Relaxed point defects in Zr15N16 (P-1)

Each is one defect in a periodic cell, named by the atoms that it adds and removes. Nearby atoms may have rearranged, and its site needn't be the most stable one. Unless it was free, the lattice is the bulk crystal's, which may come from another functional.

One interstitial He atom (HeN32Zr30), relaxed in r2SCAN with the lattice free:
63
Lattice="-3.7351 -8.3644 0.0014 -5.592 2.4955 -8.1864 1.8805 -5.8588 -8.1838" pbc="T T T"
Zr -7.433 -11.716 -16.347
N -6.521 -9.677 -16.346
N -4.611 -5.391 -16.349
Zr -7.334 -9.187 -14.34
Zr -5.567 -5.091 -14.349
N -4.62 -2.933 -14.334
N -6.548 -7.102 -14.218
N -5.542 -10.046 -13.268
Zr -4.644 -7.936 -13.338
N -3.698 -5.862 -13.285
Zr -2.754 -3.778 -13.287
N -4.637 -12.964 -12.253
N -8.374 -8.787 -12.255
N -2.77 -8.782 -12.254
N -6.506 -4.605 -12.256
Zr -5.541 -2.511 -12.307
Zr -7.471 -6.699 -12.205
Zr -1.868 -6.694 -12.203
Zr -6.502 -9.631 -11.176
N -5.601 -7.523 -11.241
Zr -4.657 -5.424 -11.224
N -3.712 -3.341 -11.225
N -4.588 -10.469 -10.306
N -6.464 -2.108 -10.293
Zr -3.804 -8.379 -10.174
N -8.392 -6.276 -10.177
N -2.789 -6.271 -10.176
Zr -7.445 -4.118 -10.162
Zr -1.841 -4.118 -10.166
Zr -2.767 -11.228 -9.166
N -1.931 -9.161 -9.225
Zr -6.542 -7.177 -9.162
Zr -0.935 -7.177 -9.158
N -5.571 -5.017 -9.182
N 0.035 -5.013 -9.18
Zr -4.647 -2.867 -9.17
N -3.812 -0.796 -9.234
He -5.578 -10.034 -8.163
N -4.615 -7.874 -8.164
Zr -3.71 -5.852 -8.163
N -2.805 -3.83 -8.16
Zr -2.774 -8.837 -7.155
Zr -6.485 -4.528 -7.167
Zr -0.879 -4.528 -7.163
Zr -4.654 -0.477 -7.158
N -3.608 -10.909 -7.09
N -7.455 -6.692 -7.145
N -1.85 -6.687 -7.143
N -5.489 -2.543 -7.099
Zr -5.58 -7.587 -6.159
Zr -3.616 -3.325 -6.15
N -4.632 -5.433 -6.149
N -2.833 -1.235 -6.018
N -3.709 -8.364 -5.1
Zr -2.764 -6.28 -5.101
N -1.82 -4.182 -5.084
Zr -0.918 -2.073 -5.149
Zr -5.552 -5.01 -4.121
N -1.879 -1.658 -3.057
Zr -4.667 -7.926 -3.037
N -3.722 -5.842 -3.04
Zr -2.776 -3.768 -2.986
Zr -0.086 -2.518 -1.985

O in place of one N atom (N47OZr45), relaxed in r2SCAN:
93
Lattice="5.6183 2.4982 -8.176 3.725 5.8499 8.1761 1.8652 -10.8395 8.1802" pbc="T T T"
N 5.623 -0.006 -5.116
Zr 6.565 2.081 -5.126
N 2.806 1.248 -4.084
N 5.611 2.508 -3.058
Zr 4.671 0.421 -3.046
Zr 6.562 4.578 -2.995
Zr 5.511 -2.513 -2.003
N 6.536 -0.412 -2.013
Zr 7.481 1.74 -1.989
N 7.393 -3.313 -1.058
Zr 6.474 -5.33 -1.036
Zr 2.78 -1.315 -0.991
N 3.739 0.841 -1.014
Zr 4.671 2.977 -0.996
N 4.701 -2.034 0.002
Zr 5.609 0.005 -0.007
N 6.521 2.036 0.003
N 8.437 6.332 0.007
Zr 9.332 8.326 0
Zr 6.542 -2.976 0.998
N 1.852 -0.826 1.016
N 7.474 -0.836 1.021
Zr 2.89 1.297 1.032
Zr 8.442 1.322 0.999
N 5.718 -5.045 1.057
N 3.816 3.307 1.059
N 6.572 -7.919 2.01
Zr 3.734 -1.735 1.989
N 4.694 0.421 2.016
Zr 5.71 2.538 2.008
Zr 7.463 6.623 2.021
Zr 7.556 -5.803 2.086
N 2.761 -3.739 2.12
N 8.369 -3.745 2.108
N 6.496 4.607 2.122
Zr 4.655 -4.57 3.01
Zr 6.539 -0.415 3.046
Zr 8.399 3.773 3
N 3.766 -6.674 3.08
N 5.612 -2.505 3.064
N 1.888 1.667 3.074
N 7.501 1.673 3.079
Zr 5.634 -7.504 4.039
Zr 9.374 0.843 4.028
Zr 3.753 0.851 4.042
N 6.546 -5.416 4.081
Zr 1.838 -3.339 4.141
Zr 7.456 -3.334 4.141
N 2.802 -1.249 4.093
N 8.402 -1.241 4.082
N 4.674 2.921 4.091
Zr 5.569 5.013 4.143
N 3.705 -4.16 5.096
N 9.318 -4.159 5.106
Zr 4.662 -2.071 5.126
N 5.598 0.012 5.117
N 7.439 4.186 5.094
Zr 2.807 -6.267 5.176
Zr 6.556 2.078 5.18
Zr 3.769 -9.116 6.113
N 4.704 -7.102 6.073
N 2.841 1.244 6.068
N 8.444 1.251 6.067
Zr 5.505 -5.03 6.16
N 6.515 -2.912 6.166
Zr 7.471 -0.77 6.186
Zr 3.632 3.329 6.164
N 4.644 5.436 6.174
N 7.385 -5.801 7.121
N 5.507 2.547 7.114
Zr 2.772 -3.821 7.18
Zr 8.374 -3.807 7.18
N 3.739 -1.658 7.156
N 9.357 -1.654 7.167
Zr 4.664 0.487 7.177
O 2.773 -8.815 8.185
N 4.691 -4.529 8.176
Zr 5.597 -2.497 8.182
N 6.508 -0.46 8.177
Zr 6.534 -5.474 9.172
N 7.46 -3.33 9.196
Zr 8.433 -1.174 9.171
N 3.819 0.812 9.241
Zr 4.667 2.872 9.178
Zr 3.729 -4.241 10.172
N 4.677 -2.077 10.184
Zr 5.702 0.036 10.179
Zr 4.652 -7.073 11.186
N 5.6 -5.001 11.239
Zr 6.532 -2.913 11.234
N 4.656 0.431 12.262
Zr 4.647 -4.566 13.311
N 5.586 -2.484 13.312

Cu in place of one Zr atom (CuN48Zr44), relaxed in r2SCAN:
93
Lattice="5.6183 2.4982 -8.176 3.725 5.8499 8.1761 1.8652 -10.8395 8.1802" pbc="T T T"
N 5.624 -0.016 -5.119
Zr 6.586 2.055 -5.082
N 2.829 1.242 -4.096
Zr 4.714 0.45 -3.053
N 5.524 2.518 -3.139
Zr 6.534 4.534 -3.043
Zr 5.49 -2.579 -2.01
N 6.479 -0.527 -2.045
N 7.394 -3.311 -1.08
Zr 6.556 -5.387 -0.996
Zr 2.798 -1.312 -1.016
N 3.759 0.835 -1.026
Cu 7.483 2.949 -1.007
Zr 4.663 2.956 -1.041
Zr 5.656 0.012 -0.072
N 4.724 -2.029 -0.016
Zr 0.015 -0.007 -0.005
N 8.441 6.301 0.001
N 6.452 1.993 0.148
Zr 6.559 -2.985 0.973
N 1.869 -0.847 1.023
N 7.477 -0.838 1.009
Zr 2.836 1.305 0.993
Zr 8.462 1.274 0.951
N 5.705 -5.041 1.05
N 3.833 3.285 1.055
Zr 3.748 -1.774 1.935
N 6.568 -7.935 2.015
Zr 7.583 -5.826 1.997
N 4.688 0.396 2.013
Zr 7.471 6.598 1.987
N 2.752 -3.745 2.126
N 8.369 -3.746 2.116
Zr 5.679 2.54 2.069
N 6.496 4.596 2.121
Zr 4.667 -4.583 2.99
Zr 6.553 -0.434 3.042
Zr 8.412 3.749 3.013
N 3.745 -6.676 3.066
N 5.606 -2.507 3.052
N 1.893 1.65 3.069
N 7.502 1.647 3.06
Zr 5.592 -7.488 4.002
N 2.855 -1.28 3.977
Zr 9.37 0.81 4.037
N 6.546 -5.431 4.086
Zr 7.449 -3.34 4.129
N 8.407 -1.265 4.078
Zr 3.722 0.789 4.074
N 4.665 2.905 4.09
Zr 5.586 5.007 4.145
Zr 1.844 -3.293 4.17
N 3.71 -4.164 5.095
N 9.311 -4.184 5.093
Zr 4.604 -2.063 5.146
N 5.592 -0.011 5.104
N 7.458 4.178 5.085
Zr 2.791 -6.258 5.169
Zr 6.521 2.066 5.192
N 4.715 -7.106 6.036
N 8.44 1.216 6.038
N 2.907 1.358 5.986
N 6.508 -2.927 6.149
Zr 3.738 -9.12 6.17
Zr 5.507 -5.033 6.165
Zr 7.468 -0.781 6.177
Zr 3.664 3.382 6.156
N 4.653 5.452 6.154
N 7.379 -5.801 7.113
N 9.356 -1.669 7.149
N 5.506 2.527 7.113
Zr 2.765 -3.777 7.157
Zr 8.392 -3.828 7.173
N 3.822 -1.725 7.185
Zr 4.678 0.438 7.172
N 2.789 -8.809 8.175
N 4.702 -4.546 8.167
Zr 5.644 -2.535 8.185
N 6.512 -0.468 8.167
Zr 6.537 -5.502 9.173
N 7.49 -3.357 9.194
Zr 8.424 -1.164 9.154
N 3.813 0.808 9.248
Zr 4.665 2.862 9.158
Zr 3.734 -4.241 10.154
N 4.667 -2.082 10.179
Zr 5.697 0.021 10.168
Zr 4.652 -7.081 11.194
N 5.605 -5.012 11.23
Zr 6.547 -2.925 11.215
N 4.662 0.425 12.264
Zr 4.648 -4.565 13.286
N 5.592 -2.487 13.284

Cu in place of one N atom (CuN47Zr45), relaxed in r2SCAN:
93
Lattice="5.6183 2.4982 -8.176 3.725 5.8499 8.1761 1.8652 -10.8395 8.1802" pbc="T T T"
N 5.619 -0.019 -5.112
Zr 6.567 2.078 -5.137
N 5.605 2.487 -3.058
Zr 4.663 0.405 -3.041
Zr 6.553 4.555 -2.984
Zr 5.515 -2.538 -2.003
N 6.526 -0.428 -2.019
Zr 7.474 1.72 -1.983
Zr 6.422 -5.366 -1.04
N 7.418 -3.323 -1.037
Zr 2.777 -1.32 -0.988
N 3.755 0.816 -1.023
Zr 4.668 2.953 -0.983
N 4.697 -2.055 0.002
Zr 5.606 -0.017 -0.008
N 6.51 2.024 0.003
N 8.446 6.333 0.006
Zr 6.529 -3.004 0.997
N 1.861 -0.879 1.026
N 7.467 -0.853 1.025
Zr 2.888 1.233 1.036
Zr 8.431 1.314 0.993
N 3.797 3.315 1.048
N 5.678 -5.044 1.066
N 6.542 -7.955 2.04
Zr 3.729 -1.755 1.985
N 4.703 0.391 2.032
Zr 5.695 2.52 1.999
Zr 7.477 6.617 1.999
Zr 7.511 -5.848 2.132
N 2.752 -3.756 2.13
N 8.384 -3.747 2.086
N 6.495 4.597 2.124
Zr 4.654 -4.594 3.019
Zr 6.544 -0.429 3.047
Zr 8.395 3.746 2.995
N 3.754 -6.692 3.084
N 5.607 -2.522 3.062
N 1.882 1.658 3.104
N 7.486 1.659 3.071
Zr 3.737 0.829 4.044
Zr 9.368 0.829 4.028
Zr 5.621 -7.517 4.052
N 6.528 -5.432 4.115
Zr 1.838 -3.354 4.14
Zr 7.452 -3.362 4.132
N 2.795 -1.264 4.092
N 8.394 -1.259 4.088
N 4.666 2.898 4.08
N 10.268 2.914 4.085
Zr 5.563 5.001 4.139
N 6.537 7.068 4.067
N 3.696 -4.178 5.099
N 9.316 -4.174 5.1
Zr 4.65 -2.086 5.127
N 5.592 -0.003 5.115
N 7.439 4.169 5.097
Zr 2.785 -6.283 5.182
Zr 6.537 2.07 5.172
N 8.406 1.238 6.043
Zr 3.753 -9.171 6.084
N 4.687 -7.102 6.102
N 2.841 1.234 6.064
N 4.639 5.4 6.149
Zr 5.504 -5.033 6.163
N 6.513 -2.924 6.156
Zr 7.464 -0.785 6.186
Zr 3.631 3.337 6.173
N 7.383 -5.809 7.119
N 5.502 2.535 7.11
Zr 2.77 -3.81 7.181
Zr 8.39 -3.803 7.187
N 3.736 -1.668 7.155
N 9.318 -1.682 7.158
Zr 4.651 0.472 7.177
Zr 1.879 -10.821 8.181
Cu 3.36 -7.399 8.166
N 4.687 -4.553 8.181
Zr 5.59 -2.51 8.177
N 6.499 -0.48 8.178
Zr 6.541 -5.482 9.167
N 7.459 -3.337 9.199
Zr 8.439 -1.181 9.168
N 3.819 0.805 9.238
Zr 4.654 2.874 9.167
Zr 3.728 -4.239 10.175
N 4.672 -2.086 10.183
Zr 5.696 0.02 10.18
Zr 4.652 -7.098 11.18
N 5.589 -5.021 11.244
Zr 6.528 -2.935 11.233
Zr 4.643 -4.563 13.32
N 5.575 -2.492 13.28

One interstitial B atom (BN48Zr45), relaxed in r2SCAN with the lattice free:
94
Lattice="5.6419 2.5045 -8.1776 3.7263 5.8408 8.1605 7.4879 -8.3211 -0.0018" pbc="T T T"
N 7.477 1.675 -7.164
N 11.275 -2.529 -7.112
N 12.159 -5.445 -6.157
Zr 9.357 0.776 -6.185
Zr 13.133 -3.377 -6.08
N 8.364 -1.232 -6.046
Zr 10.267 -2.07 -5.17
N 9.376 -4.178 -5.102
N 5.628 -0.007 -5.11
N 11.211 0.011 -5.105
Zr 6.571 2.083 -5.135
N 7.514 4.166 -5.098
Zr 11.253 -4.983 -4.146
N 12.142 -2.918 -4.068
Zr 13.081 -0.845 -4.091
N 8.42 1.255 -4.089
Zr 7.454 -0.848 -4.024
N 9.333 -1.658 -3.076
N 14.944 -1.648 -3.099
Zr 10.276 0.422 -3.076
N 5.611 2.499 -3.063
N 11.219 2.513 -3.084
Zr 8.441 -3.767 -3.038
Zr 4.672 0.412 -3.039
Zr 6.565 4.57 -3.009
N 10.345 -4.595 -2.127
N 12.156 -0.417 -2.069
N 8.47 3.749 -2.129
Zr 9.368 -6.595 -2.04
Zr 5.548 -2.543 -1.989
Zr 11.138 -2.528 -2.036
N 6.528 -0.414 -2.012
Zr 7.489 1.72 -1.99
Zr 9.265 5.849 -2.038
N 13.022 -3.283 -1.076
N 11.135 5.047 -1.079
Zr 6.407 -5.396 -1.021
Zr 2.784 -1.31 -0.981
Zr 8.411 -1.275 -0.993
Zr 14.025 -1.291 -1.026
N 3.745 0.839 -1.02
N 9.369 0.849 -1.04
N 14.945 0.824 -1.046
Zr 4.675 2.973 -1
Zr 10.288 2.988 -1.007
N 7.709 -3.501 -0.82
Zr 7.47 -8.264 -0.004
N 8.475 -5.866 0.01
N 4.643 -2.024 -0.003
N 10.34 -2.021 -0.024
Zr 5.602 0.009 -0.013
Zr 11.203 0.008 -0.019
N 6.514 2.041 -0.004
N 12.122 2.03 -0.025
N 8.464 6.368 -0.007
B 8.383 -4.369 0.241
Zr 12.165 -2.963 0.973
Zr 6.392 -2.946 1.009
N 7.458 -0.839 1.01
N 13.087 -0.828 0.994
Zr 2.841 1.309 1.009
Zr 8.434 1.33 0.978
Zr 14.028 1.327 0.98
N 9.436 3.32 1.042
Zr 10.279 5.383 0.974
N 3.833 3.301 1.052
N 8.481 -3.837 1.658
Zr 9.363 -1.7 1.979
N 4.684 0.421 2.014
N 10.305 0.429 1.985
Zr 5.707 2.531 2.001
Zr 11.308 2.53 2.003
Zr 7.486 6.611 1.992
N 6.502 4.604 2.122
Zr 10.295 -4.581 3.002
N 11.225 -2.506 3.037
Zr 6.544 -0.422 3.027
Zr 12.155 -0.428 3.032
Zr 8.418 3.755 2.994
N 7.493 1.664 3.07
Zr 3.725 0.848 4.028
Zr 9.362 0.829 4.003
N 8.382 -1.249 4.064
N 4.676 2.907 4.075
N 10.274 2.915 4.072
Zr 5.553 5.014 4.124
N 6.541 7.078 4.071
Zr 10.25 -2.058 5.092
N 11.192 0.017 5.099
N 7.457 4.165 5.109
Zr 6.547 2.082 5.174
N 8.4 1.244 6.022
Zr 7.469 -0.775 6.146
N 4.639 5.427 6.153

One interstitial F atom (FN48Zr45), relaxed in r2SCAN with the lattice free:
94
Lattice="5.6339 2.4814 -8.1842 3.7337 5.8785 8.2039 7.5103 -8.3613 -0.015" pbc="T T T"
N 12.234 -5.427 -6.194
Zr 9.37 0.753 -6.197
N 8.407 -1.262 -6.068
Zr 10.316 -2.097 -5.182
N 9.423 -4.204 -5.122
N 5.645 -0.025 -5.126
N 11.232 -0.007 -5.11
Zr 6.581 2.059 -5.132
N 7.533 4.136 -5.084
Zr 11.296 -5.029 -4.161
N 12.203 -2.951 -4.137
N 6.582 -2.941 -4.099
N 8.449 1.241 -4.103
Zr 7.484 -0.863 -4.045
Zr 13.081 -0.852 -4.019
N 9.351 -1.681 -3.085
Zr 4.677 0.41 -3.059
N 5.638 2.497 -3.076
N 11.241 2.5 -3.06
Zr 8.456 -3.784 -3.018
Zr 10.286 0.414 -3.044
Zr 6.573 4.583 -3.019
N 10.375 -4.638 -2.132
N 8.483 3.731 -2.135
Zr 9.381 -6.635 -2.041
Zr 5.521 -2.537 -2.022
Zr 11.141 -2.545 -2.006
N 6.551 -0.428 -2.024
N 12.162 -0.417 -2.007
Zr 7.515 1.726 -2.008
Zr 13.108 1.74 -1.994
Zr 9.261 5.801 -2.003
N 7.403 -3.33 -1.065
N 13.048 -3.321 -1.083
N 11.159 5.038 -1.06
Zr 6.553 -5.392 -1.036
Zr 2.787 -1.335 -1.014
Zr 8.413 -1.343 -0.999
Zr 14.04 -1.333 -0.998
N 3.756 0.841 -1.018
N 9.384 0.83 -1.019
N 14.985 0.818 -1.036
Zr 4.72 2.983 -1.015
Zr 10.32 2.98 -0.996
N 8.26 -6.477 -0.208
N 10.342 -2.058 0.009
N 4.705 -2.037 -0.007
Zr 5.632 -0.004 -0.006
Zr 11.251 -0.004 0.003
N 6.575 2.017 -0.003
N 12.169 2.038 0.006
N 8.442 6.296 -0.007
Zr 9.368 8.317 0.013
Zr 6.538 -2.96 0.989
Zr 12.226 -2.979 0.981
N 1.88 -0.813 1.008
N 7.487 -0.83 1.019
N 13.125 -0.839 1.02
Zr 2.844 1.333 0.98
Zr 8.491 1.316 0.993
Zr 14.085 1.311 0.994
N 4.122 3.317 1.043
Zr 10.314 5.366 1.002
N 5.736 -5.056 1.058
F 9.413 -5.072 1.087
N 9.47 3.31 1.067
Zr 7.607 -5.807 1.969
Zr 9.362 -1.715 1.989
N 4.689 0.432 1.992
N 10.338 0.419 2.032
Zr 5.784 2.529 2.008
Zr 11.353 2.533 2.013
Zr 7.503 6.62 2.007
N 6.544 4.621 2.145
N 8.238 -3.549 2.243
Zr 10.318 -4.575 2.985
N 11.256 -2.517 3.048
Zr 12.206 -0.425 3.047
Zr 8.455 3.785 3.024
Zr 6.572 -0.415 3.069
N 7.555 1.67 3.089
Zr 3.783 0.857 4.036
Zr 9.403 0.862 4.046
N 8.428 -1.229 4.104
N 4.661 2.96 4.084
N 6.555 7.111 4.099
Zr 5.602 5.008 4.152
N 9.353 -4.167 5.073
Zr 10.278 -2.079 5.114
N 11.241 0.005 5.109
N 7.468 4.199 5.111
Zr 6.561 2.097 5.182
N 8.468 1.248 6.058
N 4.644 5.432 6.158

One interstitial Zn atom (N48ZnZr45), relaxed in r2SCAN with the lattice free:
94
Lattice="5.6137 2.4966 -8.1906 3.7205 5.843 8.1888 7.486 -8.344 0.0078" pbc="T T T"
N 11.179 -2.553 -7.148
N 7.455 1.701 -7.142
N 12.164 -5.4 -6.139
N 8.39 -1.226 -6.133
N 9.381 -4.15 -5.102
Zr 10.316 -2.024 -5.149
N 5.598 0.032 -5.095
Zr 6.53 2.123 -5.106
N 7.46 4.205 -5.099
N 11.159 0.04 -5.01
N 10.287 -7.069 -4.069
Zr 11.218 -4.973 -4.116
N 6.523 -2.883 -4.069
N 12.154 -2.899 -4.065
Zr 7.474 -0.823 -4.077
Zr 13.016 -0.804 -4.101
N 8.388 1.278 -4.071
Zr 8.439 -3.753 -3.075
N 14.918 -1.643 -3.053
N 5.581 2.535 -3.05
N 11.193 2.528 -3.05
N 9.304 -1.632 -3.049
Zr 4.648 0.434 -3.037
Zr 10.225 0.471 -2.992
Zr 6.546 4.61 -2.989
N 8.422 3.767 -2.11
Zr 9.325 -6.59 -1.997
N 10.299 -4.562 -2.049
Zr 5.57 -2.479 -1.972
Zr 11.127 -2.474 -2.036
N 6.519 -0.39 -2.018
N 12.113 -0.404 -2.014
Zr 7.446 1.747 -1.968
Zr 13.061 1.689 -2.024
Zr 9.265 5.833 -1.964
N 7.479 -3.307 -1.123
Zr 6.532 -5.32 -0.964
N 12.977 -3.287 -1.038
Zr 8.329 -1.254 -0.952
Zr 13.999 -1.307 -0.974
Zr 2.709 -1.187 -1.014
N 9.308 0.85 -0.966
N 3.732 0.87 -0.997
N 14.931 0.866 -0.992
Zr 4.674 2.988 -0.986
Zr 10.19 2.981 -0.978
N 11.192 5.031 -0.99
Zr 7.458 -8.265 0.017
N 8.428 -6.152 0.037
N 10.242 -2.085 0.028
N 4.561 -2.042 -0.026
Zr 11.187 0.038 0.034
N 6.472 2.026 0.023
N 12.128 2.125 0.013
N 8.407 6.348 0.021
Zr 3.781 -4.118 0.053
Zr 5.586 -0.076 0.054
Zn 8.978 -3.965 0.157
Zr 12.157 -2.946 1.035
N 13.032 -0.852 1.038
N 7.498 -0.728 1.047
Zr 2.802 1.329 1.024
Zr 8.391 1.382 1.019
Zr 10.19 5.423 1.018
Zr 13.99 1.215 1.054
N 3.764 3.349 1.064
N 9.41 3.355 1.097
Zr 7.455 -5.733 2.048
Zr 3.774 -1.67 2.047
N 4.664 0.455 2.04
Zr 5.671 2.539 2.026
Zr 7.446 6.641 2.011
Zr 9.271 -1.681 2.066
N 10.237 0.433 2.058
Zr 11.261 2.498 2.085
N 8.473 -3.752 2.161
N 6.468 4.623 2.15
Zr 6.522 -0.443 3.037
Zr 8.367 3.805 3.028
Zr 10.312 -4.588 3.102
N 11.178 -2.488 3.079
Zr 12.133 -0.416 3.091
N 7.468 1.686 3.098
N 8.386 -1.23 4.112
Zr 3.746 0.84 4.067
Zr 9.328 0.882 4.111
N 4.662 2.935 4.115
Zr 5.546 5.051 4.168
Zr 6.504 2.126 5.149
N 7.444 4.201 5.138
Zr 10.261 -2.069 5.156
N 11.175 0.04 5.151
N 8.382 1.283 6.173
N 4.593 5.47 6.182

One interstitial Co atom (CoN48Zr45, net moment 2.3 μB), relaxed in r2SCAN with the lattice free:
94
Lattice="5.615 2.4984 -8.1831 3.7178 5.8469 8.1786 7.4779 -8.3418 0.0034" pbc="T T T"
N 7.475 1.664 -7.161
N 12.179 -5.426 -6.157
N 8.377 -1.245 -6.061
Zr 10.282 -2.077 -5.18
N 9.387 -4.181 -5.1
N 5.627 -0.011 -5.116
Zr 6.566 2.077 -5.122
Zr 11.245 -5.002 -4.13
N 6.55 -2.92 -4.092
N 12.159 -2.923 -4.09
Zr 13.074 -0.843 -4.05
N 2.824 1.246 -4.086
N 8.42 1.248 -4.092
Zr 7.466 -0.841 -4.043
N 9.324 -1.666 -3.084
Zr 10.275 0.419 -3.061
N 5.608 2.505 -3.065
Zr 8.419 -3.763 -3.031
Zr 4.675 0.415 -3.044
Zr 6.559 4.574 -3.004
N 10.312 -4.597 -2.068
N 8.463 3.742 -2.122
Zr 9.354 -6.631 -2.015
Zr 5.528 -2.53 -2.008
Zr 11.139 -2.508 -2.039
N 6.532 -0.419 -2.017
N 12.14 -0.419 -2.022
Zr 7.485 1.73 -1.998
Zr 9.252 5.826 -2.012
N 13.006 -3.306 -1.058
N 11.127 5.032 -1.063
Zr 6.523 -5.369 -1.002
N 7.447 -3.329 -1.036
Zr 2.801 -1.329 -0.987
Zr 8.381 -1.294 -1.004
Zr 14.002 -1.317 -0.999
N 3.753 0.835 -1.02
N 9.365 0.833 -1.022
Zr 4.712 2.97 -0.998
Zr 10.281 2.974 -0.997
Zr 7.491 -8.328 0.006
N 8.416 -6.253 0.005
Co 9.352 -4.171 0.002
N 10.287 -2.09 -0.002
N 4.706 -2.045 0.001
Zr 5.613 -0.001 0
Zr 11.212 -0.016 -0.003
N 6.519 2.043 -0.001
N 12.115 2.017 -0.006
N 8.444 6.327 0.001
Zr 6.513 -2.972 0.998
Zr 12.18 -2.974 1.006
N 7.473 -0.837 1.02
N 13.074 -0.834 1.014
Zr 2.844 1.292 1.004
Zr 8.424 1.327 0.987
Zr 14.034 1.319 0.998
N 3.778 3.327 1.036
Zr 10.277 5.369 0.992
N 5.697 -5.038 1.061
N 9.432 3.311 1.058
Zr 7.565 -5.836 2.043
Zr 3.74 -1.732 1.998
Zr 9.35 -1.713 2.018
N 4.693 0.417 2.017
N 10.292 0.417 2.004
Zr 5.697 2.528 2.008
Zr 11.306 2.518 2.007
Zr 7.473 6.622 2.001
N 8.391 -3.747 2.071
N 6.5 4.605 2.122
Zr 10.285 -4.581 3.034
Zr 6.551 -0.417 3.044
Zr 8.397 3.763 2.998
N 5.618 -2.507 3.065
N 11.221 -2.511 3.064
Zr 12.158 -0.43 3.056
N 1.902 1.664 3.083
N 7.497 1.669 3.077
Zr 3.759 0.84 4.043
Zr 9.367 0.838 4.035
N 8.401 -1.248 4.086
N 4.675 2.918 4.092
Zr 5.576 5.007 4.143
N 9.317 -4.162 5.103
Zr 10.264 -2.066 5.125
N 5.598 0.009 5.116
N 11.2 0.014 5.118
N 7.446 4.176 5.101
Zr 6.547 2.082 5.18
N 8.443 1.24 6.057
Zr 7.47 -0.777 6.178
N 4.651 5.428 6.175
N 9.348 -1.663 7.168
